Relaxed structures from a DFT study of Y in place of Hf paired with a vacancy of O at the 180° domain wall on (100) in polar orthorhombic (Pca21) HfO2

They can include metastable forms and reference structures, such as a clean host or a free molecule. Learned potentials proposed many of the starting structures, and made any amorphous part.

The defect with the wall at one place (Hf63O127Y, charge +1), relaxed in r2SCAN+rVV10:
191
Lattice="5.0433 5.0175 0 -5.0433 5.0175 0 0.0001 -0.3324 41.897" pbc="T T T"
O -1.253 3.901 0.115
O 3.79 3.901 0.115
O -3.815 6.087 0.495
O 1.229 6.087 0.493
Hf -0.191 2.417 1.159
Hf -0.191 7.436 1.158
Hf -2.673 4.734 1.494
Hf 2.37 4.735 1.494
O -1.007 5.819 2.088
O 4.037 5.82 2.088
O 1.093 3.366 2.497
O 1.093 8.383 2.497
O -1.438 3.394 2.725
O -1.438 8.411 2.725
O -3.462 5.746 3.196
O 1.581 5.746 3.196
Hf -0.187 4.745 3.775
Hf -0.187 9.762 3.775
Hf 2.344 2.383 4.105
Hf 2.344 7.4 4.105
O -0.906 1.395 4.651
O -0.906 6.413 4.651
O 1.081 3.749 5.131
O 1.081 8.767 5.131
O -1.44 3.751 5.335
O 3.604 3.751 5.335
O -3.415 6.406 5.836
O 1.628 6.406 5.836
Hf -0.186 2.381 6.389
Hf -0.186 7.398 6.389
Hf -2.704 4.719 6.719
Hf 2.339 4.719 6.719
O -0.888 5.701 7.248
O 4.155 5.701 7.248
O 1.085 3.342 7.758
O 1.085 8.36 7.758
O -1.44 3.343 7.951
O -1.439 8.361 7.951
O -3.416 5.696 8.458
O 1.627 5.696 8.458
Hf -0.182 4.699 9
Hf -0.182 9.717 9
Hf 2.335 2.366 9.331
Hf 2.335 7.384 9.331
O -0.903 1.361 9.87
O -0.903 6.379 9.87
O 1.074 3.719 10.375
O 1.074 8.736 10.375
O -1.443 3.714 10.582
O 3.6 3.714 10.582
O -3.433 6.37 11.053
O 1.61 6.37 11.053
Hf -0.188 2.33 11.616
Hf -0.189 7.348 11.615
Hf -2.721 4.696 11.945
Hf 2.322 4.696 11.945
O -0.951 5.691 12.518
O 4.092 5.691 12.517
O 1.076 3.324 12.981
O 1.076 8.341 12.979
O -1.443 3.302 13.215
O -1.443 8.32 13.214
O -3.548 5.743 13.615
O 1.495 5.742 13.615
Hf -0.163 4.652 14.23
Hf -0.163 9.669 14.229
Hf 2.321 2.325 14.557
Hf 2.322 7.342 14.557
O -1.323 5.977 15.225
O 3.72 5.976 15.224
O -3.807 3.781 15.588
O 1.237 3.782 15.592
O -1.264 3.514 15.827
O -1.264 8.53 15.825
O 1.298 1.322 16.201
O 1.298 6.339 16.202
Hf -2.351 4.972 16.838
Hf 2.694 4.971 16.838
Hf 0.133 2.647 17.169
Hf 0.132 7.663 17.166
O -1.52 1.55 17.809
O -1.522 6.567 17.811
O -3.628 3.989 18.198
O 1.416 3.991 18.208
O -1.104 3.973 18.44
O 3.939 3.975 18.432
O 0.922 1.607 18.909
O 0.919 6.622 18.911
Hf -2.352 2.596 19.45
Hf 2.694 2.597 19.45
Hf -4.883 4.964 19.779
Hf 0.161 4.962 19.786
O -1.638 5.942 20.371
O 3.4 5.938 20.367
O -3.629 3.586 20.824
O 1.417 3.581 20.85
O -1.102 3.57 21.047
O -1.101 8.579 21.028
O 0.866 0.921 21.559
O 0.871 5.923 21.569
Hf -2.369 4.925 22.064
Hf 2.686 4.927 22.062
Hf 0.156 2.608 22.407
Hf 0.15 7.61 22.395
O -1.655 1.603 22.959
O -1.66 6.606 22.974
O -3.64 3.938 23.43
O 1.419 3.96 23.507
O 3.932 3.971 23.608
O -1.112 3.969 23.677
O 0.861 1.606 24.193
O 0.821 6.618 24.237
Hf -2.372 2.585 24.671
Hf 2.689 2.573 24.666
Hf -4.912 4.936 24.98
Hf 0.167 4.881 25.067
O 3.369 5.95 25.6
O -1.625 5.94 25.676
O -3.6 3.63 25.997
O -1.175 8.634 26.136
O 1.408 3.421 26.159
O -1.116 3.525 26.307
O 0.776 0.79 26.89
O 0.88 5.711 26.877
Hf -2.412 4.848 27.322
Hf 2.688 4.892 27.306
Y 0.061 7.566 27.461
Hf 0.161 2.552 27.648
O -1.768 1.573 28.25
O -1.743 6.492 28.302
O -3.598 3.713 28.827
O 1.419 3.979 28.839
O -1.07 3.9 28.918
O 3.915 3.903 28.91
O 0.81 1.575 29.464
Hf 2.699 2.504 29.956
Hf -2.208 2.584 30.007
Hf -4.859 4.822 30.265
Hf 0.165 4.665 30.41
O -1.575 5.82 30.844
O 3.408 5.829 30.812
O -3.561 3.448 31.347
O 1.458 3.415 31.438
O -1.028 3.453 31.536
O -1.051 8.494 31.507
O 0.964 5.914 31.815
O 0.893 0.766 32.05
Hf 2.753 4.829 32.574
Hf -2.343 4.856 32.612
Hf 0.215 7.527 32.914
Hf 0.237 2.447 32.992
O -1.601 1.5 33.432
O -1.605 6.53 33.427
O -3.577 3.854 33.969
O 1.474 3.879 33.968
O -1.056 3.843 34.131
O 4.001 3.853 34.121
O 0.922 6.483 34.578
O 0.943 1.483 34.661
Hf -2.312 2.474 35.21
Hf 2.755 2.495 35.223
Hf 0.215 4.809 35.542
Hf -4.828 4.804 35.557
O -1.597 5.807 36.049
O 3.444 5.798 36.047
O -3.578 3.425 36.566
O 1.47 3.432 36.571
O -1.051 3.448 36.76
O -1.048 8.469 36.764
O 0.936 0.778 37.242
O 0.944 5.812 37.218
Hf -2.313 4.808 37.83
Hf 2.726 4.812 37.833
Hf 0.216 2.444 38.163
Hf 0.217 7.46 38.169
O -1.557 1.454 38.686
O -1.555 6.469 38.686
O -3.577 3.806 39.175
O 1.464 3.808 39.174
O -1.064 3.826 39.398
O 3.979 3.826 39.398
O 1.039 1.372 39.795
O 1.041 6.385 39.789
Hf -2.344 2.467 40.442
Hf 2.698 2.467 40.442
Hf -4.824 4.78 40.78
Hf 0.219 4.778 40.781
O -1.195 1.114 41.388
O -1.193 6.133 41.387
O 1.286 3.294 41.783
O 1.286 8.311 41.781

The defect with the wall at one place (Hf63O127Y, charge +1), relaxed in r2SCAN+rVV10:
191
Lattice="5.0433 5.0175 0 -5.0433 5.0175 0 0.0001 -0.3324 41.897" pbc="T T T"
O -1.253 3.867 0.104
O 3.791 3.868 0.102
O -3.813 6.061 0.476
O 1.231 6.062 0.476
Hf -0.165 2.41 1.117
Hf -0.165 7.428 1.116
Hf -2.647 4.736 1.445
Hf 2.397 4.737 1.442
O -0.99 5.829 2.083
O 4.05 5.832 2.087
O 1.115 3.391 2.476
O 1.116 8.406 2.48
O -1.408 3.408 2.713
O -1.408 8.424 2.705
O -3.433 5.775 3.181
O 1.611 5.774 3.185
Hf -0.161 4.784 3.726
Hf -0.162 9.798 3.725
Hf 2.371 2.419 4.054
Hf 2.374 7.432 4.059
O -0.867 1.438 4.644
O -0.871 6.462 4.634
O 1.117 3.798 5.107
O 1.118 8.815 5.115
O -1.406 3.801 5.316
O 3.633 3.819 5.304
O -3.38 6.463 5.827
O 1.668 6.472 5.838
Hf -0.141 2.452 6.339
Hf -0.149 7.466 6.337
Hf -2.66 4.774 6.668
Hf 2.379 4.784 6.672
O -0.83 5.752 7.2
O 4.182 5.791 7.246
O 1.122 3.443 7.726
O 1.121 8.444 7.759
O -1.398 8.421 7.884
O -1.406 3.42 7.955
O -3.371 5.79 8.432
O 1.698 5.793 8.507
Hf -0.129 9.821 8.922
Hf -0.146 4.813 8.95
Hf 2.377 2.452 9.252
Hf 2.403 7.502 9.337
O -0.912 6.447 9.793
O -0.774 1.51 9.891
O 1.112 3.824 10.348
O -3.872 3.906 10.377
O 3.628 3.899 10.4
O -1.388 3.844 10.607
O 1.808 6.52 11.202
O -3.317 6.59 11.152
Hf -0.125 2.514 11.6
Y -0.163 7.485 11.614
Hf 2.475 4.76 11.744
Hf -2.687 4.828 11.937
O -0.91 0.832 12.514
O -0.923 5.735 12.589
O 1.1 3.833 13.044
O -1.426 3.402 13.225
O 3.56 3.562 13.218
O 1.132 8.505 13.176
O -3.488 5.936 13.698
Hf 4.83 4.901 14.245
Hf -0.342 4.803 14.287
Hf 2.316 2.576 14.565
Hf -2.708 2.717 14.705
O -0.972 1.558 15.139
O -0.923 6.587 15.088
O 1.022 3.917 15.617
O -4.003 3.986 15.731
O -1.515 3.936 15.823
O 3.558 3.913 15.815
O 1.523 6.481 16.102
O 1.616 1.601 16.348
Hf -0.194 2.53 16.902
Hf -0.25 7.582 16.869
Hf 2.291 4.879 17.204
Hf -2.777 4.936 17.285
O -0.933 0.858 17.718
O -0.933 5.885 17.714
O 1.039 3.536 18.253
O 1.03 8.523 18.261
O -1.482 3.542 18.415
O 3.546 3.535 18.412
O 1.592 5.92 18.874
O -3.475 5.902 18.959
Hf -0.224 4.915 19.494
Hf 4.795 4.894 19.513
Hf 2.296 7.592 19.837
Hf 2.296 2.579 19.851
O -0.926 1.589 20.33
O -0.923 6.616 20.326
O -4.001 3.96 20.863
O 1.047 3.966 20.855
O -1.48 3.947 21.032
O 3.56 3.943 21.039
O 1.587 6.606 21.533
O 1.596 1.605 21.556
Hf -0.219 2.599 22.116
Hf -0.216 7.612 22.12
Hf -2.739 4.928 22.449
Hf 2.302 4.93 22.455
O -0.928 0.908 22.952
O -0.926 5.922 22.951
O 1.046 3.567 23.47
O 1.049 8.582 23.47
O -1.471 3.579 23.666
O 3.573 3.58 23.668
O -3.455 5.938 24.141
O 1.585 5.943 24.137
Hf -0.212 4.956 24.733
Hf 4.833 4.957 24.733
Hf -2.739 2.593 25.065
Hf 2.304 2.59 25.063
O -0.964 1.605 25.595
O -0.964 6.623 25.595
O -3.982 3.972 26.073
O 1.062 3.972 26.071
O -1.458 3.986 26.302
O 3.586 3.986 26.303
O 1.48 1.545 26.698
O 1.48 6.561 26.697
Hf -0.17 2.646 27.345
Hf -0.17 7.663 27.345
Hf -2.73 4.969 27.676
Hf 2.313 4.968 27.675
O -1.331 1.315 28.3
O -1.331 6.332 28.3
O 1.233 3.505 28.681
O 1.232 8.522 28.682
O -1.267 3.775 28.916
O 3.776 3.775 28.917
O -3.748 5.97 29.283
O 1.295 5.97 29.283
Hf -2.345 2.315 29.956
Hf -2.345 7.333 29.956
Hf -4.902 4.64 30.285
Hf 0.141 4.64 30.284
O -1.515 5.733 30.888
O 3.529 5.733 30.888
O 1.424 3.29 31.292
O 1.424 8.308 31.293
O -1.094 3.314 31.528
O -1.094 8.331 31.528
O -4.106 5.68 31.984
O 0.937 5.68 31.984
Hf -2.336 4.686 32.568
Hf 2.707 4.686 32.568
Hf 0.177 2.318 32.896
Hf 0.177 7.336 32.896
O -1.615 6.355 33.453
O 3.428 6.355 33.453
O -3.609 3.702 33.922
O 1.434 3.702 33.922
O -1.084 3.704 34.136
O 3.959 3.704 34.136
O 0.906 1.345 34.624
O 0.906 6.362 34.624
Hf -2.34 2.354 35.184
Hf -2.34 7.371 35.184
Hf -4.86 4.685 35.508
Hf 0.183 4.685 35.508
O -1.612 5.694 36.055
O 3.432 5.695 36.055
O -3.6 3.335 36.548
O 1.443 3.335 36.548
O -1.081 3.338 36.763
O -1.081 8.356 36.763
O 0.916 0.685 37.226
O 0.916 5.703 37.226
Hf -2.334 4.723 37.795
Hf 2.71 4.723 37.795
Hf 0.199 2.355 38.123
Hf 0.2 7.372 38.123
O -1.566 1.357 38.697
O -1.566 6.375 38.697
O -3.597 3.724 39.155
O 1.446 3.725 39.154
O -1.078 3.748 39.392
O 3.965 3.748 39.392
O 1.031 1.306 39.788
O 1.031 6.323 39.788
Hf -2.356 2.397 40.408
Hf 2.687 2.398 40.407
Hf -4.84 4.725 40.733
Hf 0.203 4.725 40.733
O -1.194 1.072 41.401
O -1.194 6.09 41.4
O 1.289 3.269 41.764
O 1.289 8.287 41.765

The defect with the wall at one place (Hf63O127Y, charge +1), relaxed in r2SCAN+rVV10:
191
Lattice="5.0433 5.0175 0 -5.0433 5.0175 0 0.0001 -0.3324 41.897" pbc="T T T"
O -1.264 3.902 0.113
O 3.779 3.902 0.113
O -3.826 6.088 0.495
O 1.217 6.088 0.495
Hf -0.202 2.418 1.145
Hf -0.202 7.436 1.145
Hf -2.683 4.735 1.481
Hf 2.361 4.735 1.481
O -1.018 5.822 2.089
O 4.025 5.822 2.089
O 1.083 3.368 2.493
O 1.084 8.385 2.493
O -1.448 3.394 2.722
O -1.448 8.412 2.722
O -3.472 5.746 3.196
O 1.571 5.746 3.196
Hf -0.196 4.747 3.76
Hf -0.196 9.764 3.76
Hf 2.334 2.384 4.091
Hf 2.335 7.401 4.091
O -0.917 1.394 4.651
O -0.917 6.412 4.651
O 1.071 3.748 5.127
O 1.071 8.765 5.126
O -1.449 3.752 5.331
O 3.594 3.753 5.331
O -3.425 6.407 5.835
O 1.618 6.407 5.835
Hf -0.195 2.38 6.375
Hf -0.195 7.398 6.375
Hf -2.714 4.718 6.705
Hf 2.329 4.718 6.704
O -0.898 5.702 7.248
O 4.144 5.702 7.247
O 1.075 3.344 7.755
O 1.076 8.361 7.753
O -1.449 3.341 7.948
O -1.449 8.358 7.947
O -3.426 5.695 8.457
O 1.617 5.694 8.457
Hf -0.191 4.7 8.986
Hf -0.192 9.717 8.986
Hf 2.324 2.367 9.317
Hf 2.325 7.384 9.318
O -0.912 1.361 9.869
O -0.915 6.377 9.869
O 1.063 3.716 10.374
O 1.064 8.734 10.37
O -1.453 3.714 10.579
O 3.589 3.717 10.576
O -3.441 6.372 11.054
O 1.602 6.369 11.053
Hf -0.197 2.329 11.602
Hf -0.199 7.347 11.6
Hf -2.73 4.695 11.931
Hf 2.311 4.693 11.932
O -0.956 5.689 12.518
O 4.082 5.691 12.516
O 1.066 3.323 12.983
O 1.069 8.34 12.97
O -1.45 3.301 13.213
O -1.453 8.314 13.204
O -3.552 5.74 13.617
O 1.488 5.74 13.621
Hf -0.172 4.653 14.218
Hf -0.17 9.664 14.209
Hf 2.312 2.328 14.548
Hf 2.318 7.342 14.543
O -1.325 5.981 15.227
O 3.718 5.972 15.223
O -3.811 3.78 15.569
O 1.235 3.791 15.601
O -1.265 3.512 15.831
O -1.268 8.52 15.808
O 1.295 1.335 16.211
O 1.31 6.345 16.219
Hf -2.359 4.973 16.825
Hf 2.704 4.972 16.82
Hf 0.122 7.659 17.147
Hf 0.134 2.667 17.169
O -1.504 1.547 17.817
O -1.526 6.557 17.825
O -3.642 3.985 18.155
O 1.42 4.008 18.237
O 3.938 3.989 18.383
O -1.108 3.988 18.455
O 0.933 1.621 18.919
O 0.889 6.633 18.964
Hf -2.364 2.614 19.433
Hf 2.706 2.603 19.427
Hf 0.127 -0.02 19.734
Hf 0.17 4.934 19.825
O 3.406 6.015 20.4
O -1.587 6.002 20.471
O -3.6 3.682 20.738
O 1.405 3.466 20.903
O -1.174 8.686 20.903
O -1.116 3.577 21.079
O 0.798 0.843 21.643
O 0.904 5.767 21.622
Hf -2.41 4.891 22.089
Hf 2.694 4.934 22.075
Y 0.059 7.607 22.217
Hf 0.16 2.595 22.408
O -1.757 1.611 23.021
O -1.725 6.525 23.079
O -3.596 3.751 23.587
O 1.418 4.019 23.597
O -1.068 3.94 23.687
O 3.916 3.943 23.675
O 0.818 1.61 24.224
Hf 2.702 2.541 24.721
Hf -2.207 2.624 24.772
Hf -4.859 4.862 25.029
Hf 0.165 4.706 25.175
O -1.576 5.858 25.613
O 3.406 5.867 25.577
O -3.561 3.488 26.112
O 1.458 3.454 26.202
O -1.027 3.491 26.3
O -1.05 8.531 26.27
O 0.961 5.952 26.588
O 0.888 0.803 26.819
Hf 2.753 4.866 27.339
Hf -2.343 4.894 27.378
Hf 0.213 7.567 27.68
Hf 0.236 2.488 27.758
O -1.608 1.544 28.193
O -1.613 6.573 28.189
O -3.577 3.893 28.738
O 1.475 3.918 28.736
O -1.054 3.885 28.89
O 4.002 3.895 28.881
O 0.93 1.526 29.436
O 0.91 6.526 29.354
Hf -2.312 2.512 29.972
Hf 2.754 2.532 29.985
Hf -4.832 4.843 30.327
Hf 0.211 4.849 30.311
O -1.616 5.832 30.801
O 3.425 5.822 30.799
O -3.58 3.457 31.338
O 1.468 3.464 31.342
O -1.052 3.475 31.505
O -1.049 8.495 31.509
O 0.906 0.799 32.039
O 0.912 5.83 32.017
Hf -2.313 4.828 32.588
Hf 2.727 4.831 32.591
Hf 0.205 2.494 32.927
Hf 0.207 7.51 32.934
O -1.619 1.512 33.418
O -1.617 6.526 33.418
O -3.578 3.862 33.953
O 1.463 3.865 33.953
O -1.061 3.853 34.129
O 3.982 3.852 34.129
O 0.903 1.5 34.644
O 0.906 6.513 34.64
Hf -2.316 2.484 35.206
Hf 2.726 2.483 35.205
Hf -4.838 4.818 35.536
Hf 0.205 4.816 35.537
O -1.613 5.804 36.045
O 3.43 5.804 36.045
O -3.584 3.44 36.563
O 1.46 3.44 36.564
O -1.06 3.451 36.76
O -1.06 8.469 36.76
O 0.925 0.786 37.236
O 0.926 5.804 37.235
Hf -2.325 4.812 37.82
Hf 2.719 4.812 37.819
Hf 0.206 2.448 38.153
Hf 0.205 7.466 38.152
O -1.566 1.455 38.686
O -1.566 6.472 38.686
O -3.587 3.808 39.171
O 1.456 3.808 39.171
O -1.074 3.829 39.396
O 3.969 3.829 39.396
O 1.027 1.375 39.795
O 1.027 6.393 39.795
Hf -2.354 2.467 40.429
Hf 2.689 2.467 40.429
Hf -4.834 4.781 40.767
Hf 0.209 4.781 40.767
O -1.206 1.114 41.388
O -1.206 6.132 41.388
O 1.275 3.297 41.779
O 1.275 8.315 41.778

The defect with the wall at one place (Hf63O127Y, charge +1), relaxed in r2SCAN+rVV10:
191
Lattice="5.0433 5.0175 0 -5.0433 5.0175 0 0.0001 -0.3324 41.897" pbc="T T T"
O -1.268 3.9 0.114
O 3.775 3.9 0.114
O -3.83 6.095 0.482
O 1.214 6.095 0.481
Hf -0.186 2.443 1.147
Hf -0.186 7.46 1.147
Hf -2.672 4.768 1.476
Hf 2.372 4.768 1.476
O -1.015 5.861 2.088
O 4.028 5.862 2.088
O 1.088 3.423 2.491
O 1.088 8.44 2.491
O -1.436 3.443 2.725
O -1.436 8.46 2.725
O -3.462 5.811 3.188
O 1.581 5.811 3.188
Hf -0.193 4.818 3.76
Hf 4.85 4.818 3.76
Hf 2.338 2.453 4.09
Hf 2.338 7.47 4.09
O -0.905 1.477 4.649
O -0.905 6.494 4.649
O 1.081 3.837 5.125
O 1.081 8.855 5.125
O -1.446 3.843 5.329
O 3.598 3.843 5.328
O -3.421 6.504 5.838
O 1.623 6.504 5.838
Hf -0.186 2.491 6.374
Hf -0.186 7.508 6.374
Hf -2.704 4.821 6.705
Hf 2.339 4.821 6.705
O -0.892 5.818 7.243
O 4.15 5.818 7.243
O 1.077 3.469 7.758
O 1.077 8.486 7.758
O -1.442 3.466 7.945
O -1.442 8.483 7.944
O -3.407 5.825 8.463
O 1.636 5.824 8.464
Hf -0.189 4.849 8.984
Hf 4.854 4.848 8.983
Hf 2.331 2.506 9.32
Hf 2.331 7.524 9.32
O -0.887 1.527 9.859
O -0.889 6.544 9.859
O -3.967 3.885 10.374
O 1.075 3.885 10.377
O -1.448 3.886 10.563
O 3.595 3.888 10.56
O 1.625 1.538 11.08
O 1.625 6.554 11.08
Hf -0.189 2.529 11.597
Hf -0.19 7.548 11.597
Hf -2.716 4.861 11.931
Hf 2.325 4.859 11.929
O -0.914 0.852 12.484
O -0.906 5.866 12.485
O 1.062 3.512 12.995
O 1.065 8.53 12.987
O -1.452 3.514 13.197
O 3.59 3.508 13.188
O -3.437 5.877 13.675
O 1.607 5.871 13.678
Hf -0.196 4.9 14.214
Hf 4.844 4.9 14.209
Hf 2.309 2.541 14.545
Hf 2.316 7.552 14.544
O -0.947 1.545 15.139
O -0.963 6.553 15.135
O -3.973 3.911 15.579
O 1.065 3.911 15.608
O -1.448 3.928 15.833
O 3.586 3.941 15.808
O 1.5 6.515 16.244
O 1.498 1.5 16.252
Hf -0.171 2.581 16.835
Hf -0.174 7.609 16.812
Hf -2.716 4.907 17.156
Hf 2.311 4.906 17.166
O -1.303 1.243 17.857
O -1.303 6.27 17.858
O 1.233 3.441 18.233
O 1.222 8.474 18.163
O 3.772 3.736 18.392
O -1.27 3.729 18.46
O -3.7 5.896 18.848
O 1.311 5.884 18.857
Hf -2.365 2.274 19.439
Hf -2.331 7.283 19.423
Hf 0.097 9.645 19.728
Hf 0.14 4.545 19.82
O -1.466 5.746 20.535
O 3.571 5.786 20.482
O 1.422 8.331 20.726
O 1.368 3.101 20.867
O -1.198 8.375 20.92
O -1.136 3.285 21.101
O 0.972 5.478 21.541
O -4.191 5.535 21.639
Hf -2.41 4.59 22.099
Hf 2.704 4.643 22.077
Y 0.038 7.26 22.213
Hf 0.13 2.247 22.395
O -1.697 6.193 23.125
O 3.285 6.317 23.054
O -3.611 3.436 23.583
O 1.401 3.739 23.568
O -1.077 3.632 23.698
O -1.131 8.665 23.677
O 0.833 1.323 24.207
Hf -2.351 7.297 24.722
Hf -2.225 2.356 24.794
Hf 0.181 9.609 25.027
Hf 0.151 4.456 25.157
O -1.577 5.611 25.629
O 3.429 5.612 25.583
O 1.482 8.289 26.123
O 1.452 3.227 26.188
O -1.035 3.254 26.302
O -1.06 8.285 26.271
O 0.968 5.742 26.542
O -4.158 5.602 26.813
Hf 2.753 4.647 27.334
Hf -2.344 4.683 27.381
Hf 0.213 7.347 27.678
Hf 0.229 2.267 27.751
O -1.614 6.366 28.194
O 3.425 6.353 28.189
O -3.588 3.691 28.739
O 1.463 3.718 28.723
O -1.059 3.684 28.89
O -1.044 8.714 28.875
O 0.915 6.325 29.345
O 0.932 1.333 29.434
Hf -2.321 2.334 29.97
Hf -2.299 7.372 29.981
Hf -4.84 4.66 30.325
Hf 0.201 4.664 30.308
O -1.618 5.662 30.799
O 3.423 5.651 30.795
O 1.462 3.301 31.338
O 1.458 8.31 31.337
O -1.063 3.312 31.504
O -1.06 8.331 31.506
O 0.894 0.643 32.035
O 0.901 5.676 32.01
Hf -2.317 4.687 32.586
Hf 2.722 4.691 32.587
Hf 0.2 2.347 32.924
Hf 0.202 7.363 32.93
O -1.63 1.377 33.416
O -1.627 6.391 33.417
O -3.588 3.735 33.949
O 1.452 3.737 33.946
O -1.064 3.726 34.126
O 3.978 3.725 34.125
O 0.902 1.38 34.641
O 0.905 6.392 34.637
Hf -2.327 2.38 35.203
Hf -2.329 7.396 35.202
Hf -4.848 4.708 35.534
Hf 0.195 4.707 35.535
O -1.617 5.707 36.042
O 3.427 5.707 36.042
O -3.59 3.349 36.56
O 1.454 3.35 36.561
O -1.072 3.362 36.76
O -1.072 8.379 36.76
O 0.913 0.705 37.232
O 0.913 5.723 37.231
Hf -2.33 4.744 37.818
Hf 2.713 4.744 37.817
Hf 0.2 2.377 38.15
Hf 0.2 7.395 38.149
O -1.575 1.389 38.691
O -1.575 6.407 38.691
O -3.6 3.757 39.163
O 1.443 3.757 39.163
O -1.08 3.773 39.396
O 3.963 3.773 39.396
O 1.026 1.333 39.792
O 1.026 6.35 39.791
Hf -2.367 2.433 40.432
Hf 2.677 2.433 40.432
Hf -4.85 4.757 40.762
Hf 0.193 4.757 40.762
O -1.203 1.107 41.397
O -1.203 6.124 41.397
O 1.276 3.298 41.774
O 1.276 8.315 41.774

The defect with the wall at one place (Hf63O127Y, charge +1), relaxed in r2SCAN+rVV10:
191
Lattice="5.0433 5.0175 0 -5.0433 5.0175 0 0.0001 -0.3324 41.897" pbc="T T T"
O -1.308 3.852 0.108
O 3.735 3.852 0.108
O -3.861 6.046 0.472
O 1.183 6.046 0.472
Hf -0.221 2.388 1.144
Hf -0.221 7.405 1.144
Hf -2.699 4.713 1.475
Hf 2.344 4.713 1.475
O -1.028 5.79 2.09
O 4.015 5.79 2.09
O 1.079 3.341 2.481
O 1.079 8.358 2.482
O -1.449 3.37 2.718
O -1.449 8.388 2.718
O -3.471 5.728 3.188
O 1.572 5.728 3.188
Hf -0.185 4.716 3.761
Hf -0.185 9.733 3.761
Hf 2.358 2.353 4.093
Hf 2.358 7.37 4.093
O -0.887 1.372 4.653
O -0.887 6.39 4.653
O 1.106 3.727 5.12
O 1.107 8.744 5.12
O -1.413 3.729 5.329
O 3.63 3.729 5.329
O -3.381 6.384 5.84
O 1.662 6.384 5.84
Hf -0.145 2.366 6.379
Hf -0.145 7.384 6.379
Hf -2.654 4.702 6.713
Hf 2.389 4.702 6.713
O -0.83 5.681 7.25
O 4.213 5.681 7.25
O 1.143 3.327 7.757
O 1.143 8.345 7.757
O -1.38 3.327 7.944
O -1.38 8.344 7.943
O -3.336 5.679 8.474
O 1.707 5.679 8.475
Hf -0.109 4.686 8.992
Hf -0.109 9.704 8.992
Hf 2.421 2.351 9.331
Hf 2.421 7.369 9.332
O -0.793 1.368 9.864
O -0.794 6.386 9.864
O 1.17 3.716 10.383
O 1.17 8.734 10.385
O -1.348 3.716 10.563
O 3.695 3.718 10.56
O -3.298 6.38 11.099
O 1.746 6.381 11.099
Hf -0.079 2.345 11.607
Hf -0.079 7.363 11.606
Hf -2.594 4.681 11.947
Hf 2.449 4.681 11.945
O -0.757 5.656 12.481
O 4.282 5.659 12.485
O 1.2 3.306 13.003
O 1.201 8.321 13.008
O -1.32 3.306 13.185
O -1.32 8.32 13.175
O -3.27 5.653 13.72
O 1.774 5.653 13.724
Hf -0.048 4.668 14.222
Hf -0.049 9.681 14.22
Hf 2.48 7.35 14.563
Hf -2.565 7.352 14.558
O -0.729 1.347 15.106
O -0.734 6.369 15.099
O -3.815 3.696 15.631
O 1.227 3.695 15.619
O -1.289 3.687 15.812
O 3.749 3.71 15.791
O -3.242 6.355 16.337
O 1.809 6.366 16.35
Hf -0.016 2.324 16.834
Hf -0.023 7.338 16.835
Hf -2.536 4.653 17.181
Hf 2.504 4.668 17.174
O -0.724 0.641 17.743
O -0.685 5.615 17.703
O 1.257 3.306 18.218
O 1.258 8.295 18.263
O -1.261 8.283 18.37
O -1.271 3.287 18.477
O -3.244 5.646 18.929
O 1.849 5.642 19.029
Hf 0.008 9.666 19.426
Hf 0.01 4.643 19.468
Hf -2.523 7.326 19.735
Hf -2.478 2.327 19.863
O -0.774 6.26 20.313
O -0.624 1.347 20.414
O 1.25 3.625 20.842
O -3.72 3.744 20.874
O 3.768 3.723 20.89
O -1.219 3.658 21.194
O -3.105 6.406 21.607
O 1.912 6.353 21.723
Y -0.039 7.308 22.104
Hf 0.083 2.25 22.188
Hf 2.596 4.595 22.248
Hf -2.512 4.656 22.422
O 4.225 5.601 22.965
O -0.849 5.633 23.3
O 1.216 3.757 23.547
O 1.274 8.447 23.636
O -1.327 8.331 23.709
O -1.248 3.129 23.802
O -3.724 6.032 23.978
Hf 4.963 4.75 24.797
Hf 2.431 2.383 24.909
Hf -0.22 4.601 24.95
Hf 2.393 7.412 25.076
O 3.182 5.625 25.39
O -1.756 5.744 25.721
O 1.167 3.43 26.141
O 1.176 8.55 26.184
O -1.352 3.402 26.336
O 0.859 6.013 26.307
O -1.303 8.438 26.318
O 0.674 0.855 26.627
Hf 2.503 4.758 27.296
Hf -2.623 4.839 27.395
Hf -0.018 7.471 27.65
Hf -0.009 2.424 27.704
O 3.197 6.467 28.099
O -1.811 6.488 28.198
O -3.825 3.79 28.738
O 1.246 3.825 28.684
O -1.29 3.791 28.9
O 3.774 3.814 28.876
O 0.736 1.408 29.35
O 0.725 6.396 29.278
Hf -2.53 2.419 29.945
Hf 2.544 2.448 29.964
Hf -0.001 4.758 30.292
Hf 0.008 9.772 30.307
O -1.8 5.763 30.788
O 3.238 5.751 30.766
O 1.266 3.385 31.308
O 1.27 8.386 31.316
O -1.249 3.395 31.498
O -1.245 8.418 31.499
O 0.731 0.727 32
O 0.735 5.758 31.979
Hf -2.491 4.754 32.574
Hf 2.546 4.761 32.573
Hf 0.032 2.418 32.911
Hf 0.035 7.434 32.92
O -1.776 6.442 33.404
O 3.263 6.446 33.398
O -3.741 3.785 33.934
O 1.301 3.787 33.927
O -1.219 3.775 34.121
O 3.823 3.777 34.119
O 0.757 1.424 34.617
O 0.762 6.435 34.612
Hf -2.463 2.409 35.196
Hf 2.579 2.408 35.194
Hf -4.978 4.744 35.526
Hf 0.065 4.742 35.528
O -1.74 5.74 36.032
O 3.303 5.74 36.031
O 1.331 3.376 36.548
O 1.331 8.392 36.549
O -1.187 3.385 36.757
O -1.187 8.403 36.756
O 0.812 0.724 37.214
O 0.812 5.742 37.213
Hf -2.438 4.754 37.816
Hf 2.606 4.754 37.815
Hf 0.104 2.388 38.147
Hf 0.104 7.406 38.146
O -1.654 1.384 38.68
O -1.655 6.402 38.681
O -3.678 3.741 39.16
O 1.366 3.741 39.16
O -1.161 3.766 39.396
O 3.882 3.766 39.396
O 0.952 1.313 39.775
O 0.952 6.33 39.774
Hf -2.428 2.4 40.431
Hf 2.615 2.4 40.431
Hf -4.904 4.724 40.763
Hf 0.14 4.724 40.763
O -1.258 1.069 41.393
O -1.258 6.086 41.393
O 1.227 3.257 41.77
O 1.227 8.274 41.77
